Relaxed surfaces of YLuN2 (R-3m)

Miller indices refer to the conventional cell with roughly a = 3.4 Å, c = 16.7 Å. A slab's termination, or an adsorbate's site, needn't be the most stable one. Unless it was free, the lattice is the bulk crystal's, which may come from another functional.

A (10-14) slab (6 Lu, 12 N and 6 Y atoms), relaxed in r2SCAN:
24
Lattice="3.4053 0 0 0 6.8128 0 0 0 27.3821" pbc="T T F"
Y 1.703 1.701 7.689
N 0 3.437 7.751
Lu 1.703 5.124 7.773
N 0 6.788 7.781
Lu 0 0.014 10.079
N 1.703 1.676 10.075
Y 0 3.397 10.081
N 1.703 5.143 10.05
N 0 0.032 12.473
Lu 1.703 1.703 12.492
N 0 3.378 12.517
Y 1.703 5.112 12.484
N 1.703 1.733 14.865
Lu 0 3.407 14.89
N 1.703 5.079 14.909
Y 0 6.811 14.898
Y 1.703 1.713 17.301
N 0 3.435 17.307
Lu 1.703 5.096 17.303
N 0 6.78 17.332
N 1.703 1.674 19.631
N 1.703 5.136 19.601
Lu 0 6.8 19.609
Y 0 3.41 19.693
